Relaxed structures: P63/mmc PtSn(10-11) on Fm-3m PtIn2(111)

4 cells of PtSn(10-11) on 6 of PtIn2(111), with [01-1-1] along [10-1]; the film is strained by +0.4% and −2.2% in the plane and +1.1% along its normal. The learned potential PET-MAD placed the film on the substrate, for up to three pairs of terminations. DFT then relaxed up to 6 Å on each side of the interface, with the rest of the substrate held and the rest of the film rigid, and the same atoms of each slab alone.

The interface (48 In, 56 Pt and 32 Sn atoms), relaxed in r2SCAN+rVV10:
136
Lattice="-9.0322 0 0 2.2581 -11.7332 0 0 0 38.4" pbc="T T F"
In -6.769 -9.125 6.761
In -2.253 -9.125 6.761
In -4.511 -5.214 6.761
In 0.005 -5.214 6.761
In -6.769 -1.303 6.761
In -2.253 -1.303 6.761
Pt -4.511 -7.822 7.596
Pt 0.005 -7.822 7.596
Pt -6.769 -3.911 7.596
Pt -2.253 -3.911 7.596
Pt -9.027 0 7.596
Pt -4.511 0 7.596
In -4.511 -10.428 8.522
In 0.005 -10.428 8.522
In -6.769 -6.517 8.522
In -2.253 -6.517 8.522
In -4.511 -2.606 8.522
In 0.005 -2.606 8.522
In -6.771 -11.732 10.362
In -2.255 -11.732 10.362
In -4.513 -7.82 10.362
In 0.003 -7.82 10.362
In -6.771 -3.909 10.362
In -2.255 -3.909 10.362
Pt -4.516 -10.43 11.278
Pt 0 -10.43 11.278
Pt -6.774 -6.519 11.278
Pt -2.258 -6.519 11.278
Pt -4.516 -2.607 11.278
Pt 0 -2.607 11.278
In -6.774 -9.126 12.2
In -2.258 -9.126 12.2
In -4.516 -5.215 12.2
In 0 -5.215 12.2
In -6.774 -1.304 12.2
In -2.258 -1.304 12.2
In -4.516 -10.43 14.044
In 0 -10.43 14.044
In -6.774 -6.519 14.044
In -2.258 -6.519 14.044
In -4.516 -2.607 14.044
In 0 -2.607 14.044
Pt -2.236 -9.13 14.944
Pt -4.507 -5.192 14.949
Pt -6.792 -1.287 14.949
Pt -6.812 -9.136 14.957
Pt -0.023 -5.212 15.007
Pt -2.255 -1.305 14.957
In -4.525 -7.821 15.773
In -0.016 -7.799 15.941
In -6.797 -3.898 15.865
In -4.532 -0.001 15.895
In -2.275 -3.895 15.968
In -9.027 -0.003 15.963
In -6.839 -9.213 17.689
In -2.25 -9.182 17.703
In -4.524 -5.201 17.69
In -6.782 -1.29 17.701
In -2.229 -1.264 17.66
In -0.106 -5.192 17.802
Pt -4.543 -7.913 18.397
Pt -6.793 -3.939 18.543
Pt -4.499 -0.055 18.6
Pt -0.109 -7.787 18.709
Pt -2.355 -3.855 18.754
Pt -8.985 -0.019 18.785
In -6.735 -6.699 19.462
In -2.466 -6.52 19.601
In -4.519 -10.415 19.709
In 0.143 -10.333 19.697
In -4.747 -2.593 19.717
In 0.109 -2.62 19.711
Pt -2.24 -1.461 20.387
Pt -7.629 -4.756 21.035
Pt -2.115 -10.828 21.129
Pt -4.761 -7.889 21.081
Pt -8.747 -0.47 21.752
Sn -0.284 -6.515 21.949
Sn -2.976 -3.506 21.987
Sn -6.548 -9.485 22.108
Sn -6.107 -0.693 22.18
Pt -0.178 -9.196 22.281
Pt -2.952 -6.212 22.28
Pt -5.696 -3.306 22.28
Sn -5.731 -5.956 22.644
Sn -2.905 -8.902 22.715
Sn -2.34 -0.138 22.687
Sn 0.531 -2.962 22.77
Pt 1.433 -7.609 23.848
Pt -1.33 -4.654 23.819
Pt -4.851 -10.614 23.906
Pt -4.161 -1.781 23.909
Sn -3.184 -6.27 25.048
Sn -6.03 -3.37 25.05
Sn -0.386 -9.207 25.059
Sn -8.876 -0.427 25.065
Pt -3.113 -8.996 25.396
Pt -5.925 -6.061 25.383
Pt 0.277 -3.106 25.424
Pt -2.518 -0.183 25.384
Sn -2.99 -11.704 25.617
Sn -5.84 -8.755 25.607
Sn 0.373 -5.831 25.593
Sn -2.428 -2.917 25.621
Pt 1.379 -10.349 26.872
Pt -1.443 -7.416 26.872
Pt -4.266 -4.483 26.872
Pt -7.088 -1.549 26.872
Sn -3.255 -9.015 28.124
Sn -6.078 -6.082 28.124
Sn 0.132 -3.148 28.124
Sn -2.691 -0.215 28.124
Pt -3.155 -11.714 28.354
Pt -5.978 -8.781 28.354
Pt 0.232 -5.848 28.354
Pt -2.591 -2.914 28.354
Sn -5.895 -11.495 28.632
Sn 0.315 -8.562 28.632
Sn -2.508 -5.629 28.632
Sn -5.33 -2.696 28.632
Pt -1.52 -10.193 29.936
Pt -4.343 -7.26 29.936
Pt -7.165 -4.326 29.936
Pt -0.956 -1.393 29.936
Sn -6.147 -8.832 31.152
Sn 0.063 -5.899 31.152
Sn -2.76 -2.965 31.152
Sn -5.582 -0.032 31.152
Pt -5.938 -11.447 31.268
Pt 0.271 -8.514 31.268
Pt -2.551 -5.58 31.268
Pt -5.374 -2.647 31.268
Sn 0.367 -11.219 31.654
Sn -2.456 -8.286 31.654
Sn -5.278 -5.353 31.654
Sn -8.101 -2.419 31.654

The strained slab of P63/mmc PtSn(10-11) alone (32 Pt and 32 Sn atoms), relaxed in r2SCAN+rVV10:
64
Lattice="-9.0322 0 0 2.2581 -11.7332 0 0 0 24" pbc="T T F"
Pt -1.981 -10.873 6.75
Pt -4.803 -7.94 6.75
Pt -7.626 -5.006 6.75
Pt -1.416 -2.073 6.749
Sn -6.604 -9.527 7.604
Sn -0.395 -6.593 7.604
Sn -3.217 -3.66 7.604
Sn -6.04 -0.727 7.604
Pt -0.224 -9.237 8.035
Pt -3.047 -6.304 8.035
Pt -5.869 -3.37 8.035
Pt -8.692 -0.437 8.035
Sn -2.947 -8.995 8.231
Sn -5.769 -6.062 8.231
Sn 0.441 -3.129 8.232
Sn -2.382 -0.196 8.231
Pt -4.744 -10.629 9.502
Pt 1.465 -7.695 9.502
Pt -1.357 -4.762 9.501
Pt -4.18 -1.829 9.501
Sn -0.362 -9.262 10.723
Sn -3.184 -6.329 10.723
Sn -6.007 -3.395 10.723
Sn -8.83 -0.462 10.723
Pt -3.075 -9.023 10.963
Pt -5.898 -6.09 10.963
Pt 0.312 -3.157 10.963
Pt -2.511 -0.223 10.963
Sn -5.794 -8.811 11.22
Sn 0.416 -5.878 11.22
Sn -2.407 -2.945 11.219
Sn -5.229 -0.011 11.22
Pt 1.408 -10.405 12.48
Pt -1.414 -7.471 12.48
Pt -4.237 -4.538 12.48
Pt -7.059 -1.605 12.48
Sn -3.226 -9.071 13.733
Sn -6.049 -6.137 13.733
Sn 0.161 -3.204 13.733
Sn -2.662 -0.271 13.733
Pt -5.949 -8.837 13.962
Pt 0.261 -5.903 13.962
Pt -2.562 -2.97 13.962
Pt -5.384 -0.037 13.962
Sn -5.866 -11.551 14.241
Sn 0.344 -8.618 14.241
Sn -2.479 -5.684 14.241
Sn -5.301 -2.751 14.241
Pt -1.491 -10.248 15.545
Pt -4.314 -7.315 15.545
Pt -7.136 -4.382 15.545
Pt -0.926 -1.448 15.545
Sn -6.118 -8.887 16.76
Sn 0.092 -5.954 16.76
Sn -2.731 -3.021 16.76
Sn -5.553 -0.087 16.76
Pt -5.909 -11.502 16.877
Pt 0.3 -8.569 16.877
Pt -2.522 -5.636 16.877
Pt -5.345 -2.703 16.877
Sn 0.396 -11.275 17.262
Sn -2.427 -8.341 17.262
Sn -5.249 -5.408 17.262
Sn -8.072 -2.475 17.262

The interface (48 In, 56 Pt and 32 Sn atoms), relaxed in r2SCAN+rVV10:
136
Lattice="-9.0322 0 0 2.2581 -11.7332 0 0 0 38.4" pbc="T T F"
In -6.769 -9.125 6.538
In -2.253 -9.125 6.538
In -4.511 -5.214 6.538
In 0.005 -5.214 6.538
In -6.769 -1.303 6.538
In -2.253 -1.303 6.538
Pt -4.511 -7.822 7.373
Pt 0.005 -7.822 7.373
Pt -6.769 -3.911 7.373
Pt -2.253 -3.911 7.373
Pt -9.027 0 7.373
Pt -4.511 0 7.373
In -4.511 -10.428 8.299
In 0.005 -10.428 8.299
In -6.769 -6.517 8.299
In -2.253 -6.517 8.299
In -4.511 -2.606 8.299
In 0.005 -2.606 8.299
In -6.771 -11.732 10.139
In -2.255 -11.732 10.139
In -4.513 -7.82 10.139
In 0.003 -7.82 10.139
In -6.771 -3.909 10.139
In -2.255 -3.909 10.139
Pt -4.516 -10.43 11.055
Pt 0 -10.43 11.055
Pt -6.774 -6.519 11.055
Pt -2.258 -6.519 11.055
Pt -4.516 -2.607 11.055
Pt 0 -2.607 11.055
In -6.774 -9.126 11.977
In -2.258 -9.126 11.977
In -4.516 -5.215 11.977
In 0 -5.215 11.977
In -6.774 -1.304 11.977
In -2.258 -1.304 11.977
In -4.516 -10.43 13.821
In 0 -10.43 13.821
In -6.774 -6.519 13.821
In -2.258 -6.519 13.821
In -4.516 -2.607 13.821
In 0 -2.607 13.821
Pt -6.772 -9.119 14.71
Pt -4.526 -5.207 14.742
Pt -0.012 -5.196 14.728
Pt -6.766 -1.302 14.747
Pt -2.289 -1.284 14.744
Pt -2.271 -9.135 14.756
In -0.011 -7.819 15.6
In 0 -0.013 15.613
In -4.523 -7.803 15.708
In -6.777 -3.895 15.732
In -2.284 -3.882 15.677
In -2.283 -11.721 15.757
In -6.745 -9.144 17.411
In -0.016 -5.211 17.436
In -2.277 -9.133 17.502
In -4.519 -5.197 17.5
In -6.713 -1.324 17.515
In -2.332 -1.3 17.489
Pt -0.054 -7.823 18.3
Pt -0.03 -0.045 18.31
Pt -2.272 -3.927 18.409
Pt -4.456 -7.777 18.486
Pt -6.777 -3.954 18.532
Pt -2.21 -11.67 18.622
In -6.819 -6.624 19.065
In 0.003 -2.633 19.123
In -4.605 -10.447 19.151
In 0.137 -10.347 19.249
In -4.551 -2.617 19.297
In -2.209 -6.426 19.363
Sn -4.562 -7.615 21.214
Sn -7.273 -4.52 21.208
Sn -1.963 -10.619 21.3
Pt -1.099 -4.433 21.356
Sn -1.269 -1.683 21.477
Pt -7.301 -7.307 21.646
Pt -4.011 -1.526 21.671
Pt -4.672 -10.277 21.786
Sn 1.738 -9.977 21.761
Sn -0.848 -7.106 21.859
Sn -3.672 -4.161 21.893
Sn -6.65 -1.175 21.916
Pt -2.727 -8.652 22.983
Pt -5.498 -5.726 22.977
Pt -8.389 -2.875 23.045
Pt -0.022 -11.576 23.109
Sn -1.212 -4.437 24.205
Sn -7.365 -7.307 24.33
Sn -4.558 -10.252 24.424
Sn -4.067 -1.501 24.358
Pt 1.71 -10.046 24.578
Pt -1.115 -7.115 24.615
Pt -3.91 -4.217 24.645
Pt -6.794 -1.279 24.652
Sn -1.04 -9.807 24.845
Sn -3.851 -6.938 24.805
Sn -6.633 -4.007 24.823
Sn -0.469 -1.036 24.818
Pt -2.841 -11.448 26.127
Pt -5.682 -8.502 26.131
Pt 0.534 -5.55 26.086
Pt -2.264 -2.631 26.088
Sn 1.542 -10.102 27.351
Sn -1.281 -7.168 27.351
Sn -4.103 -4.235 27.351
Sn -6.926 -1.302 27.351
Pt -1.177 -9.862 27.595
Pt -3.999 -6.929 27.595
Pt -6.822 -3.995 27.595
Pt -0.612 -1.062 27.595
Sn -3.898 -9.628 27.864
Sn -6.721 -6.695 27.864
Sn -0.511 -3.761 27.864
Sn -3.334 -0.828 27.864
Pt -5.711 -11.233 29.099
Pt 0.499 -8.3 29.099
Pt -2.324 -5.366 29.099
Pt -5.146 -2.433 29.099
Sn -1.315 -9.912 30.344
Sn -4.137 -6.979 30.344
Sn -6.96 -4.046 30.344
Sn -0.75 -1.112 30.344
Pt -4.028 -9.672 30.558
Pt -6.85 -6.738 30.558
Pt -0.641 -3.805 30.558
Pt -3.463 -0.872 30.558
Sn -6.681 -9.382 30.989
Sn -0.472 -6.449 30.989
Sn -3.294 -3.516 30.989
Sn -6.117 -0.582 30.989
Pt 0.54 -10.962 31.851
Pt -2.282 -8.028 31.851
Pt -5.105 -5.095 31.851
Pt -7.927 -2.162 31.851

The strained slab of P63/mmc PtSn(10-11) alone (32 Pt and 32 Sn atoms), relaxed in r2SCAN+rVV10:
64
Lattice="-9.0322 0 0 2.2581 -11.7332 0 0 0 24" pbc="T T F"
Sn -1.786 -10.552 6.686
Sn -4.609 -7.619 6.684
Sn -7.432 -4.685 6.686
Sn -1.222 -1.753 6.685
Pt -4.512 -10.345 7.133
Pt -7.335 -7.41 7.133
Pt -1.125 -4.478 7.133
Pt -3.948 -1.544 7.133
Sn 1.898 -10.036 7.227
Sn -0.926 -7.104 7.227
Sn -3.747 -4.17 7.227
Sn -6.571 -1.238 7.227
Pt 0.081 -11.61 8.449
Pt -2.743 -8.677 8.45
Pt -5.564 -5.744 8.449
Pt -8.388 -2.811 8.45
Sn -4.566 -10.279 9.762
Sn -7.388 -7.345 9.761
Sn -1.179 -4.412 9.761
Sn -4.001 -1.478 9.761
Pt 1.719 -10.066 10.015
Pt -1.104 -7.133 10.015
Pt -3.926 -4.2 10.015
Pt -6.749 -1.267 10.015
Sn -1.004 -9.845 10.249
Sn -3.827 -6.911 10.249
Sn -6.649 -3.979 10.249
Sn -0.44 -1.045 10.249
Pt -2.827 -11.445 11.527
Pt -5.65 -8.511 11.527
Pt 0.56 -5.578 11.527
Pt -2.263 -2.645 11.527
Sn 1.568 -10.115 12.765
Sn -1.255 -7.182 12.765
Sn -4.077 -4.249 12.765
Sn -6.9 -1.315 12.765
Pt -1.151 -9.876 13.01
Pt -3.974 -6.942 13.01
Pt -6.796 -4.009 13.01
Pt -0.587 -1.076 13.01
Sn -3.872 -9.642 13.278
Sn -6.695 -6.708 13.278
Sn -0.485 -3.775 13.278
Sn -3.308 -0.842 13.278
Pt -5.685 -11.247 14.513
Pt 0.525 -8.313 14.513
Pt -2.298 -5.38 14.513
Pt -5.12 -2.447 14.513
Sn -1.289 -9.926 15.758
Sn -4.111 -6.993 15.758
Sn -6.934 -4.059 15.758
Sn -0.724 -1.126 15.758
Pt -4.002 -9.685 15.973
Pt -6.825 -6.752 15.973
Pt -0.615 -3.819 15.973
Pt -3.438 -0.885 15.973
Sn -6.656 -9.396 16.404
Sn -0.446 -6.463 16.404
Sn -3.269 -3.529 16.404
Sn -6.091 -0.596 16.404
Pt 0.566 -10.975 17.266
Pt -2.256 -8.042 17.266
Pt -5.079 -5.109 17.266
Pt -7.902 -2.175 17.266
